Relaxed structures from a DFT study of the bcc W(110) / 7 atomic planes of N-terminated rock-salt TiN(111) / fcc Cu(111) junction

They can include metastable forms and reference structures, such as a clean host or a free molecule. Learned potentials proposed many of the starting structures, and made any amorphous part.

The stack (Cu60N36Ti27W49), relaxed in r2SCAN under constraints:
172
Lattice="5.156 0 0 -2.4586 13.3254 0 0 0 41" pbc="T T F"
W 3.744 0.666 6.5
W 0.92 1.999 6.5
W 3.252 3.331 6.5
W 0.429 4.664 6.5
W 2.761 5.996 6.5
W -0.063 7.329 6.5
W 2.269 8.662 6.5
W -0.555 9.994 6.5
W 1.777 11.327 6.5
W -1.047 12.659 6.5
W 0 0 8.771
W 2.332 1.333 8.771
W -0.492 2.665 8.771
W 1.84 3.998 8.771
W -0.983 5.33 8.771
W 1.349 6.663 8.771
W -1.475 7.995 8.771
W 0.857 9.328 8.771
W -1.967 10.66 8.771
W 0.365 11.993 8.771
W 0.937 1.988 11.047
W 3.269 3.314 11.035
W 0.436 4.653 11.031
W 2.757 5.994 11.024
W -0.071 7.332 11.028
W 2.257 8.666 11.039
W -0.57 10.004 11.04
W 1.767 11.337 11.045
W 3.754 0.663 11.056
W -1.046 12.665 11.054
W 2.38 1.328 13.34
W -0.419 2.664 13.31
W 1.907 3.994 13.274
W -0.954 5.321 13.257
W 1.319 6.664 13.299
W 3.613 8.003 13.292
W 0.782 9.334 13.285
W 3.126 10.657 13.304
W 0.328 11.98 13.331
W -2.453 13.313 13.343
W 3.778 0.6 15.611
W 1.111 2.072 15.597
W 3.665 3.552 15.604
W 1.214 5.045 15.645
W -1.088 9.54 15.637
W 1.477 11.011 15.625
W -1.169 12.47 15.62
W 3.94 6.56 15.653
W 1.447 8.063 15.655
N 2.898 2.104 16.93
N 0.319 3.605 16.909
N 2.961 5.124 16.924
N 0.36 0.618 16.95
N 0.473 6.631 16.959
N 3.124 8.1 16.971
N 0.579 9.559 16.972
N -2.002 11.009 16.966
N 0.536 12.472 16.963
Ti 3.844 3.613 18.348
Ti 3.824 0.636 18.361
Ti 1.245 2.114 18.352
Ti 1.292 5.112 18.363
Ti 3.901 6.591 18.371
Ti 1.362 8.069 18.377
Ti -1.206 9.544 18.376
Ti 1.376 11.003 18.372
Ti -1.199 12.478 18.366
N 2.111 0.65 19.513
N 4.691 2.13 19.504
N 2.128 3.608 19.502
N -0.425 5.089 19.505
N 2.182 6.571 19.517
N -0.37 8.054 19.528
N 2.227 9.536 19.531
N -0.344 11.017 19.529
N 2.234 12.496 19.523
Ti 0.405 0.664 20.718
Ti 2.991 2.117 20.711
Ti 0.404 3.606 20.71
Ti 3.026 5.101 20.716
Ti 0.471 6.554 20.722
Ti 3.043 8.048 20.73
Ti 0.505 9.546 20.732
Ti 3.093 11 20.73
Ti 0.495 12.495 20.727
N 3.833 0.659 21.961
N 1.267 2.123 21.958
N 3.871 3.605 21.957
N 1.295 5.094 21.96
N 3.895 6.559 21.964
N 1.347 8.046 21.968
N -1.23 9.54 21.969
N 1.361 11.007 21.969
N -1.197 12.494 21.966
Ti 2.144 3.62 23.201
Ti -0.387 8.06 23.21
Ti 2.229 12.506 23.209
Ti 2.12 0.663 23.342
Ti 4.707 2.143 23.338
Ti -0.418 5.103 23.34
Ti 2.174 6.582 23.347
Ti -0.363 11.026 23.35
Ti 2.205 9.545 23.351
N 0.389 0.625 24.257
N 2.975 2.165 24.285
N 0.462 3.607 24.261
N 3.008 5.06 24.256
N 0.441 6.603 24.288
N 3.087 8.047 24.269
N 0.474 9.504 24.263
N 3.059 11.05 24.292
N 0.545 12.495 24.267
Cu 3.399 1.375 26.046
Cu 2.181 3.505 25.98
Cu 0.861 5.817 26.049
Cu -0.359 7.948 25.987
Cu 2.259 12.389 25.987
Cu 0.812 1.208 26.065
Cu -0.299 3.517 26.059
Cu 3.43 5.649 26.065
Cu 2.318 7.958 26.064
Cu 0.893 10.091 26.07
Cu -1.677 10.259 26.052
Cu -0.22 12.4 26.063
Cu 2.121 2.029 28.061
Cu 4.733 2.026 28.077
Cu 3.475 4.212 28.063
Cu 0.915 4.272 28.058
Cu -0.418 6.47 28.063
Cu 2.195 6.467 28.079
Cu 0.937 8.653 28.067
Cu 3.532 8.715 28.062
Cu -0.343 10.91 28.081
Cu 2.201 10.913 28.065
Cu -1.601 13.096 28.065
Cu 0.994 13.157 28.06
Cu 0.875 1.287 30.118
Cu 3.453 1.297 30.117
Cu -0.384 3.516 30.116
Cu 2.188 3.512 30.116
Cu 0.914 5.737 30.117
Cu 3.493 5.728 30.119
Cu -0.351 7.953 30.118
Cu 2.234 7.957 30.117
Cu -1.624 10.18 30.119
Cu 0.954 10.17 30.12
Cu -0.304 12.4 30.117
Cu 2.267 12.396 30.118
Cu 2.181 0.561 32.151
Cu 4.759 0.561 32.151
Cu 0.912 2.782 32.151
Cu 3.49 2.782 32.151
Cu -0.357 5.003 32.151
Cu 2.221 5.003 32.151
Cu 0.952 7.224 32.151
Cu 3.53 7.224 32.151
Cu -0.317 9.445 32.151
Cu 2.261 9.445 32.151
Cu -1.586 11.666 32.151
Cu 0.992 11.666 32.151
Cu -0.374 2.047 34.19
Cu 2.204 2.047 34.19
Cu 0.935 4.268 34.19
Cu 3.513 4.268 34.19
Cu -0.334 6.489 34.19
Cu 2.244 6.489 34.19
Cu -1.603 8.71 34.19
Cu 0.975 8.71 34.19
Cu -0.294 10.931 34.19
Cu 2.284 10.931 34.19
Cu -1.563 13.152 34.19
Cu 1.015 13.152 34.19

The stack (Cu59N36Ti27W49), relaxed in r2SCAN under constraints:
171
Lattice="5.156 0 0 -2.4586 13.3254 0 0 0 41" pbc="T T F"
W 3.744 0.666 6.5
W 0.92 1.999 6.5
W 3.252 3.331 6.5
W 0.429 4.664 6.5
W 2.761 5.996 6.5
W -0.063 7.329 6.5
W 2.269 8.662 6.5
W -0.555 9.994 6.5
W 1.777 11.327 6.5
W -1.047 12.659 6.5
W 0 0 8.771
W 2.332 1.333 8.771
W -0.492 2.665 8.771
W 1.84 3.998 8.771
W -0.983 5.33 8.771
W 1.349 6.663 8.771
W -1.475 7.995 8.771
W 0.857 9.328 8.771
W -1.967 10.66 8.771
W 0.365 11.993 8.771
W 3.762 0.651 11.038
W 0.931 1.985 11.031
W 3.251 3.328 11.026
W 0.422 4.667 11.026
W 2.75 6.001 11.037
W -0.078 7.338 11.039
W 2.256 8.672 11.042
W -1.031 12.651 11.05
W -0.558 10.001 11.051
W 1.784 11.327 11.056
W 0.067 -0.001 13.321
W 2.403 1.331 13.285
W -0.45 2.656 13.255
W 1.828 3.997 13.289
W 4.111 5.337 13.297
W 1.273 6.672 13.284
W 3.613 7.996 13.296
W 0.811 9.318 13.323
W 3.181 10.648 13.341
W 0.401 11.988 13.342
W 4.081 0.849 15.597
W 1.595 2.336 15.637
W -0.671 6.839 15.64
W 1.91 8.309 15.624
W -0.722 9.773 15.619
W 1.77 11.23 15.613
W -0.902 12.694 15.6
W 4.329 3.844 15.652
W 1.853 5.355 15.654
N 0.736 0.894 16.914
N 3.363 2.41 16.915
N 0.872 12.724 16.935
N 0.874 3.922 16.951
N 3.529 5.399 16.967
N 0.997 6.862 16.969
N 3.582 8.313 16.964
N 0.973 9.772 16.961
N -1.659 11.243 16.954
Ti 4.258 0.905 18.35
Ti 1.709 2.4 18.362
Ti 4.319 3.887 18.369
Ti 1.773 5.365 18.373
Ti -0.781 6.835 18.372
Ti 1.802 8.308 18.368
Ti -0.78 9.778 18.363
Ti 1.792 11.258 18.36
Ti -0.789 12.74 18.354
N 2.547 0.907 19.504
N -0.008 2.382 19.508
N 2.601 3.863 19.515
N 0.048 5.348 19.523
N 2.646 6.831 19.524
N 0.078 8.313 19.522
N 2.656 9.793 19.517
N 0.074 11.274 19.513
N 2.653 12.755 19.51
Ti 0.847 0.902 20.718
Ti 3.436 2.378 20.726
Ti 0.883 3.868 20.717
Ti 3.479 5.345 20.724
Ti 0.916 6.829 20.725
Ti 3.505 8.311 20.723
Ti 0.933 9.793 20.721
Ti -1.646 11.27 20.715
Ti 0.937 12.759 20.718
N 4.278 0.909 21.967
N 1.73 2.373 21.976
N 4.317 3.863 21.962
N 1.763 5.347 21.965
N -0.801 6.824 21.963
N 1.779 8.309 21.963
N -0.785 9.796 21.962
N 1.798 11.269 21.958
N -0.776 12.754 21.967
Ti 0.015 2.388 23.286
Ti 2.614 3.867 23.303
Ti 0.035 5.358 23.276
Ti 2.623 6.831 23.283
Ti 0.064 8.319 23.283
Ti 2.641 9.803 23.28
Ti 0.066 11.277 23.272
Ti 2.665 12.762 23.258
Ti 2.551 0.942 23.386
N 0.886 3.869 24.192
N 3.499 8.309 24.181
N 0.949 12.746 24.197
N 0.818 0.889 24.317
N 3.466 2.41 24.333
N 3.485 5.356 24.322
N 0.908 6.825 24.335
N 0.929 9.791 24.321
N -1.64 11.265 24.326
Cu 4.726 1.613 25.89
Cu 3.425 3.74 25.943
Cu -0.393 6.023 25.929
Cu 2.207 6.033 25.926
Cu 0.908 8.277 25.935
Cu -0.335 10.536 25.933
Cu 2.247 10.508 25.926
Cu -1.596 12.808 25.892
Cu 0.89 3.797 26.076
Cu 3.499 8.28 26.075
Cu 0.959 12.757 26.077
Cu 0.872 0.903 27.929
Cu 3.48 5.298 27.95
Cu 3.445 0.914 27.985
Cu -0.418 3.076 27.991
Cu 2.176 3.093 28.019
Cu 0.908 5.319 27.992
Cu -0.356 7.526 27.996
Cu 2.202 7.53 27.997
Cu -1.626 9.785 27.997
Cu 0.952 9.771 27.953
Cu -0.337 12.006 27.989
Cu 2.275 12.004 27.976
Cu 2.159 0.161 30.012
Cu 4.746 0.152 30.027
Cu 0.891 2.365 30.026
Cu 3.47 2.372 30.04
Cu -0.379 4.591 30.025
Cu 2.207 4.602 30.035
Cu 0.933 6.811 30.036
Cu 3.512 6.805 30.023
Cu -0.329 9.038 30.022
Cu 2.242 9.034 30.026
Cu -1.604 11.259 30.034
Cu 0.978 11.255 30.018
Cu 2.195 1.643 32.06
Cu 4.773 1.643 32.06
Cu 0.926 3.863 32.06
Cu 3.504 3.863 32.06
Cu -0.343 6.084 32.06
Cu 2.235 6.084 32.06
Cu 0.965 8.305 32.06
Cu 3.544 8.305 32.06
Cu -0.304 10.526 32.06
Cu 2.274 10.526 32.06
Cu -1.573 12.747 32.06
Cu 1.005 12.747 32.06
Cu 0.909 0.908 34.099
Cu 3.487 0.908 34.099
Cu -0.36 3.129 34.099
Cu 2.218 3.129 34.099
Cu 0.949 5.35 34.099
Cu 3.527 5.35 34.099
Cu -0.32 7.57 34.099
Cu 2.258 7.57 34.099
Cu -1.59 9.791 34.099
Cu 0.988 9.791 34.099
Cu -0.281 12.012 34.099
Cu 2.297 12.012 34.099

The stack (Cu60N36Ti27W48), relaxed in r2SCAN under constraints:
171
Lattice="5.156 0 0 -2.4586 13.3254 0 0 0 41" pbc="T T F"
W 3.744 0.666 6.5
W 0.92 1.999 6.5
W 3.252 3.331 6.5
W 0.429 4.664 6.5
W 2.761 5.996 6.5
W -0.063 7.329 6.5
W 2.269 8.662 6.5
W -0.555 9.994 6.5
W 1.777 11.327 6.5
W -1.047 12.659 6.5
W 0 0 8.771
W 2.332 1.333 8.771
W -0.492 2.665 8.771
W 1.84 3.998 8.771
W -0.983 5.33 8.771
W 1.349 6.663 8.771
W -1.475 7.995 8.771
W 0.857 9.328 8.771
W -1.967 10.66 8.771
W 0.365 11.993 8.771
W 0.906 2.003 11.04
W 3.237 3.331 11.039
W 0.423 4.661 11.037
W 2.767 5.99 11.035
W -0.049 7.323 11.031
W 2.282 8.667 11.04
W -0.545 10.001 11.038
W 1.784 11.325 11.03
W -1.058 12.667 11.044
W 3.741 0.662 11.056
W 5.125 0.001 13.34
W 2.244 1.338 13.297
W 4.6 2.67 13.298
W 1.811 4.009 13.312
W -0.968 5.341 13.31
W 1.398 6.67 13.285
W -1.406 7.985 13.271
W 0.928 9.327 13.295
W -1.945 10.669 13.349
W 0.356 11.997 13.286
W 3.04 0.36 15.634
W 0.567 1.88 15.589
W 3.136 3.354 15.559
W 0.475 4.798 15.581
W 2.979 6.279 15.591
W 0.38 7.718 15.594
W 2.978 9.203 15.62
W 0.47 10.757 15.647
N 3.954 1.823 16.821
N 1.363 0.373 16.861
N 1.392 3.339 16.87
N 3.928 4.807 16.879
N 1.303 6.259 16.897
N -1.274 7.701 16.915
N 1.312 9.159 16.878
N -1.201 10.613 16.874
N 1.384 12.154 16.864
Ti 4.804 0.272 18.014
Ti 2.256 10.736 18.038
Ti -0.38 12.173 18.006
Ti 2.203 1.839 18.137
Ti -0.336 9.186 18.142
Ti -0.374 3.278 18.151
Ti 2.231 4.779 18.168
Ti -0.367 6.269 18.196
Ti 2.207 7.726 18.192
N 3.03 0.321 19.28
N 0.471 1.795 19.288
N 3.072 3.3 19.335
N 0.491 4.759 19.341
N 3.082 9.218 19.32
N 0.518 10.694 19.289
N -2.049 12.164 19.293
N 3.068 6.25 19.352
N 0.502 7.724 19.359
Ti 1.27 0.323 20.522
Ti 3.931 1.829 20.533
Ti -1.194 10.714 20.538
Ti 1.4 12.152 20.518
Ti 1.364 3.264 20.555
Ti 3.888 4.758 20.573
Ti 1.362 6.276 20.576
Ti -1.195 7.701 20.572
Ti 1.344 9.2 20.559
N -0.32 12.16 21.749
N 4.749 0.32 21.751
N 2.178 1.804 21.754
N -0.386 3.27 21.778
N 2.219 4.763 21.797
N -0.369 6.255 21.799
N 2.217 7.723 21.797
N -0.334 9.217 21.777
N 2.24 10.702 21.758
Ti 3.017 0.324 22.986
Ti 0.485 4.765 23.015
Ti 3.097 9.22 23.008
Ti 0.533 10.698 23.143
Ti -2.03 12.175 23.133
Ti 0.45 1.801 23.15
Ti 3.048 3.286 23.17
Ti 3.073 6.251 23.178
Ti 0.509 7.738 23.185
N 1.344 0.322 24.088
N 3.877 1.764 24.084
N 1.317 3.296 24.066
N 3.96 4.759 24.116
N 1.331 6.215 24.105
N -1.228 7.76 24.08
N 1.419 9.22 24.107
N -1.204 10.669 24.078
N 1.397 12.195 24.052
Cu 0.442 0.399 25.846
Cu 2.909 0.428 25.76
Cu 0.368 4.873 25.783
Cu 2.984 9.311 25.778
Cu 4.197 2.544 25.859
Cu 1.61 2.719 25.888
Cu 3.055 4.841 25.866
Cu 1.659 6.989 25.874
Cu -0.927 7.164 25.897
Cu 0.515 9.285 25.859
Cu -0.883 11.428 25.855
Cu 1.689 11.605 25.876
Cu 4.211 1.104 27.85
Cu 1.644 1.167 27.863
Cu 0.321 3.376 27.866
Cu 2.94 3.357 27.887
Cu 1.673 5.546 27.863
Cu -0.896 5.614 27.875
Cu 0.402 7.804 27.891
Cu 2.939 7.821 27.872
Cu -0.866 9.992 27.855
Cu 1.722 10.057 27.867
Cu -2.137 12.244 27.878
Cu 0.4 12.261 27.858
Cu 0.324 1.873 29.906
Cu 2.912 1.869 29.915
Cu 1.632 4.088 29.917
Cu 4.213 4.102 29.919
Cu 0.374 6.313 29.919
Cu 2.942 6.317 29.912
Cu -0.906 8.534 29.917
Cu 1.674 8.547 29.921
Cu 0.404 10.76 29.907
Cu 2.992 10.756 29.915
Cu -0.864 12.986 29.915
Cu 1.711 12.973 29.912
Cu 0.296 0.382 31.948
Cu 2.874 0.382 31.948
Cu 1.605 2.603 31.948
Cu 4.183 2.603 31.948
Cu 0.336 4.824 31.948
Cu 2.914 4.824 31.948
Cu -0.933 7.045 31.948
Cu 1.645 7.045 31.948
Cu 0.375 9.266 31.948
Cu 2.953 9.266 31.948
Cu -0.894 11.487 31.948
Cu 1.684 11.487 31.948
Cu 1.582 1.117 33.987
Cu 4.16 1.117 33.987
Cu 0.313 3.338 33.987
Cu 2.891 3.338 33.987
Cu -0.957 5.559 33.987
Cu 1.622 5.559 33.987
Cu 0.352 7.78 33.987
Cu 2.93 7.78 33.987
Cu -0.917 10.001 33.987
Cu 1.661 10.001 33.987
Cu -2.186 12.221 33.987
Cu 0.392 12.221 33.987

The stack (Cu58N36Ti27W49), relaxed in r2SCAN under constraints:
170
Lattice="5.156 0 0 -2.4586 13.3254 0 0 0 41" pbc="T T F"
W 3.744 0.666 6.5
W 0.92 1.999 6.5
W 3.252 3.331 6.5
W 0.429 4.664 6.5
W 2.761 5.996 6.5
W -0.063 7.329 6.5
W 2.269 8.662 6.5
W -0.555 9.994 6.5
W 1.777 11.327 6.5
W -1.047 12.659 6.5
W 0 0 8.771
W 2.332 1.333 8.771
W -0.492 2.665 8.771
W 1.84 3.998 8.771
W -0.983 5.33 8.771
W 1.349 6.663 8.771
W -1.475 7.995 8.771
W 0.857 9.328 8.771
W -1.967 10.66 8.771
W 0.365 11.993 8.771
W 3.759 0.659 11.04
W 0.931 1.995 11.033
W 3.26 3.332 11.027
W 0.425 4.674 11.03
W 2.742 6.013 11.031
W -0.085 7.34 11.04
W 2.254 8.665 11.05
W -0.559 9.99 11.05
W 1.784 11.318 11.044
W -1.033 12.649 11.04
W 2.411 1.322 13.291
W -0.445 2.659 13.302
W 1.825 3.999 13.27
W 4.116 5.331 13.27
W 1.277 6.662 13.301
W 3.624 7.999 13.328
W 0.838 9.338 13.337
W -1.943 10.672 13.327
W 0.423 11.995 13.306
W -2.381 13.32 13.292
W 2.257 5.762 15.617
W -0.305 7.241 15.588
W 2.192 8.714 15.603
W -0.474 10.177 15.617
W 2.04 11.642 15.626
W -0.559 13.103 15.638
W 4.506 1.254 15.663
W 1.998 2.742 15.661
W -0.463 4.271 15.657
N 2.832 1.212 16.944
N 0.312 2.687 16.925
N 2.971 4.172 16.893
N 0.476 5.698 16.865
N 3.072 7.216 16.874
N 0.456 8.704 16.897
N 2.977 10.177 16.92
N 0.361 11.64 16.934
N -2.223 13.086 16.945
Ti 1.174 1.244 18.239
Ti 3.78 2.706 18.223
Ti 1.246 4.198 18.195
Ti 3.837 5.693 18.18
Ti 1.275 7.175 18.18
Ti -1.286 8.671 18.199
Ti 1.275 10.162 18.223
Ti -1.303 11.619 18.24
Ti 1.284 13.094 18.245
N 4.619 1.245 19.412
N 2.064 2.724 19.392
N -0.486 4.208 19.368
N 2.116 5.692 19.353
N -0.448 7.175 19.352
N 2.135 8.66 19.366
N -0.441 10.143 19.39
N 2.138 11.621 19.412
N -0.434 13.094 19.419
Ti 2.911 1.263 20.638
Ti 0.353 2.725 20.615
Ti 2.933 4.217 20.597
Ti 0.398 5.712 20.584
Ti 2.991 7.162 20.581
Ti 0.397 8.655 20.592
Ti 3.005 10.141 20.608
Ti 0.425 11.598 20.636
Ti -2.159 13.096 20.643
N 3.784 2.732 21.838
N 1.229 4.218 21.82
N 3.819 5.703 21.812
N 1.261 7.165 21.807
N -1.301 8.646 21.819
N 1.277 10.133 21.835
N 1.188 1.257 21.868
N -1.29 11.609 21.862
N 1.299 13.093 21.869
Ti -0.507 4.22 23.118
Ti 2.115 8.656 23.093
Ti 2.051 2.737 23.224
Ti 2.081 5.704 23.187
Ti -0.482 7.182 23.183
Ti -0.437 10.14 23.217
Ti 2.157 11.623 23.237
Ti -0.403 13.1 23.228
Ti 4.646 1.27 23.25
N 2.915 1.255 24.145
N 0.333 2.781 24.147
N 2.949 4.221 24.111
N 0.376 5.691 24.106
N 0.432 8.628 24.109
N 2.993 10.091 24.127
N 2.958 7.196 24.166
N 0.433 11.605 24.157
N -2.124 13.095 24.155
Cu 3.557 6.167 25.827
Cu -0.08 3.531 25.899
Cu 2.454 3.891 25.941
Cu 0.91 5.976 25.941
Cu 2.31 8.294 25.853
Cu -0.183 8.419 25.929
Cu -1.678 10.526 25.942
Cu 0.885 10.906 25.905
Cu 3.342 1.522 25.964
Cu 2.537 12.914 25.977
Cu 3.515 0.124 27.933
Cu -0.373 2.298 27.924
Cu 2.225 2.382 27.929
Cu 1.024 4.556 27.926
Cu 3.663 4.611 27.88
Cu 2.28 6.817 27.889
Cu -0.283 6.856 27.911
Cu -1.559 9.045 27.921
Cu 1.057 9.123 27.887
Cu 2.305 11.321 27.931
Cu 0.983 0.18 27.985
Cu -0.318 11.281 27.951
Cu 2.286 5.334 29.95
Cu 1.006 7.565 29.949
Cu 2.235 0.899 29.975
Cu 4.8 0.889 29.992
Cu 0.941 3.106 29.964
Cu 3.534 3.13 29.97
Cu -0.294 5.345 29.964
Cu 3.574 7.554 29.962
Cu -0.27 9.763 29.97
Cu 2.31 9.781 29.968
Cu -1.553 11.993 29.993
Cu 1.018 11.987 29.98
Cu 0.925 1.621 32.003
Cu 3.503 1.621 32.003
Cu -0.344 3.842 32.003
Cu 2.234 3.842 32.003
Cu 0.965 6.063 32.003
Cu 3.543 6.063 32.003
Cu -0.304 8.284 32.003
Cu 2.274 8.284 32.003
Cu -1.573 10.505 32.003
Cu 1.005 10.505 32.003
Cu -0.264 12.726 32.003
Cu 2.314 12.726 32.003
Cu 0.902 0.135 34.042
Cu 3.48 0.135 34.042
Cu -0.367 2.356 34.042
Cu 2.211 2.356 34.042
Cu 0.942 4.577 34.042
Cu 3.52 4.577 34.042
Cu -0.327 6.798 34.042
Cu 2.251 6.798 34.042
Cu -1.596 9.019 34.042
Cu 0.982 9.019 34.042
Cu -0.287 11.24 34.042
Cu 2.291 11.24 34.042

One of the parted halves (W50), relaxed in r2SCAN with the first 20 atoms held:
50
Lattice="5.156 0 0 -2.4586 13.3254 0 0 0 41" pbc="T T F"
W 3.744 0.666 6.5
W 0.92 1.999 6.5
W 3.252 3.331 6.5
W 0.429 4.664 6.5
W 2.761 5.996 6.5
W -0.063 7.329 6.5
W 2.269 8.662 6.5
W -0.555 9.994 6.5
W 1.777 11.327 6.5
W -1.047 12.659 6.5
W 0 0 8.771
W 2.332 1.333 8.771
W -0.492 2.665 8.771
W 1.84 3.998 8.771
W -0.983 5.33 8.771
W 1.349 6.663 8.771
W -1.475 7.995 8.771
W 0.857 9.328 8.771
W -1.967 10.66 8.771
W 0.365 11.993 8.771
W 3.744 0.666 11.04
W 0.92 1.999 11.04
W 3.252 3.331 11.04
W 0.429 4.664 11.04
W 2.761 5.996 11.04
W -0.063 7.329 11.04
W 2.269 8.662 11.04
W -0.555 9.994 11.04
W 1.777 11.327 11.04
W -1.047 12.659 11.04
W 0 0 13.311
W 2.332 1.332 13.311
W -0.491 2.665 13.311
W 1.841 3.997 13.311
W -0.983 5.33 13.311
W 1.349 6.663 13.311
W -1.475 7.995 13.311
W 0.857 9.328 13.311
W -1.967 10.66 13.311
W 0.365 11.993 13.311
W 3.744 0.666 15.512
W 0.92 1.999 15.512
W 3.253 3.331 15.512
W 0.429 4.665 15.512
W 2.761 5.996 15.512
W -0.063 7.33 15.512
W 2.269 8.661 15.512
W -0.555 9.994 15.511
W 1.778 11.326 15.512
W -1.047 12.659 15.512

One of the parted halves (Cu60N36Ti27), relaxed in r2SCAN with the first 24 atoms held:
123
Lattice="5.156 0 0 -2.4586 13.3254 0 0 0 41" pbc="T T F"
Cu 1.691 0.528 32.146
Cu 4.269 0.528 32.146
Cu 0.422 2.749 32.146
Cu 3 2.749 32.146
Cu -0.847 4.97 32.146
Cu 1.731 4.97 32.146
Cu 0.462 7.191 32.146
Cu 3.04 7.191 32.146
Cu -0.808 9.412 32.146
Cu 1.771 9.412 32.146
Cu -2.077 11.633 32.146
Cu 0.501 11.633 32.146
Cu 0.399 1.263 34.185
Cu 2.977 1.263 34.185
Cu 1.708 3.484 34.185
Cu 4.286 3.484 34.185
Cu 0.439 5.705 34.185
Cu 3.017 5.705 34.185
Cu -0.831 7.926 34.185
Cu 1.747 7.926 34.185
Cu 0.478 10.146 34.185
Cu 3.056 10.146 34.185
Cu -0.791 12.367 34.185
Cu 1.787 12.367 34.185
N 1.223 1.094 17.288
N 3.814 2.574 17.289
N 1.249 4.056 17.288
N 3.841 5.535 17.288
N 1.276 7.017 17.287
N -1.288 8.497 17.287
N 1.303 9.977 17.287
N -1.262 11.458 17.288
N 1.329 12.939 17.288
Ti 4.665 1.087 18.061
Ti 2.099 2.567 18.061
Ti -0.464 4.047 18.061
Ti 2.127 5.529 18.06
Ti -0.439 7.009 18.059
Ti 2.153 8.489 18.059
Ti -0.412 9.971 18.059
Ti 2.179 11.451 18.06
Ti -0.384 12.931 18.06
N 2.941 1.098 19.6
N 0.376 2.579 19.6
N 2.967 4.06 19.6
N 0.403 5.54 19.599
N 2.994 7.021 19.6
N 0.429 8.502 19.6
N 3.021 9.982 19.6
N 0.456 11.462 19.6
N -2.109 12.944 19.6
Ti 1.227 1.09 20.73
Ti 3.813 2.573 20.731
Ti 1.254 4.056 20.731
Ti 3.844 5.53 20.728
Ti 1.274 7.014 20.728
Ti -1.285 8.498 20.729
Ti 1.306 9.974 20.728
Ti -1.263 11.458 20.729
Ti 1.333 12.942 20.732
N 4.658 1.091 21.963
N 2.102 2.577 21.962
N -0.471 4.063 21.961
N 2.12 5.533 21.962
N -0.437 7.019 21.96
N 2.147 8.504 21.96
N -0.418 9.974 21.961
N 2.181 11.461 21.961
N -0.391 12.945 21.961
Ti 0.373 2.586 23.237
Ti 2.992 7.028 23.237
Ti 0.453 11.471 23.238
Ti 2.936 1.104 23.325
Ti 2.961 4.065 23.326
Ti 0.399 5.545 23.325
Ti 0.424 8.507 23.326
Ti 3.017 9.988 23.325
Ti -2.115 12.95 23.326
N 1.215 1.119 24.269
N 3.841 2.58 24.27
N 1.231 4.026 24.314
N 3.833 5.561 24.268
N 1.302 7.022 24.269
N -1.307 8.467 24.313
N 1.295 10.002 24.268
N -1.236 11.463 24.27
N 1.31 12.909 24.315
Cu 4.288 0.464 26.028
Cu 0.494 2.789 25.99
Cu 1.749 4.906 26.028
Cu 3.113 7.231 25.99
Cu -0.79 9.347 26.028
Cu 0.574 11.673 25.991
Cu 1.693 0.617 26.078
Cu 3.159 2.744 26.077
Cu -0.845 5.058 26.077
Cu 0.621 7.186 26.076
Cu 1.772 9.5 26.077
Cu -1.917 11.627 26.077
Cu 0.411 1.297 28.054
Cu 3.029 1.274 28.08
Cu 1.775 3.475 28.06
Cu 4.358 3.53 28.073
Cu 0.49 5.716 28.08
Cu 3.029 5.739 28.054
Cu -0.764 7.917 28.059
Cu 1.82 7.972 28.073
Cu 0.49 10.18 28.054
Cu 3.108 10.158 28.08
Cu -0.719 12.413 28.074
Cu 1.854 12.359 28.06
Cu 1.721 2.012 30.11
Cu 4.302 2.024 30.115
Cu 0.465 4.236 30.116
Cu 3.034 4.241 30.107
Cu -0.817 6.454 30.11
Cu 1.764 6.466 30.115
Cu 0.496 8.683 30.107
Cu 3.083 8.678 30.116
Cu -0.775 10.907 30.115
Cu 1.8 10.896 30.11
Cu -2.042 13.125 30.107
Cu 0.545 13.119 30.116
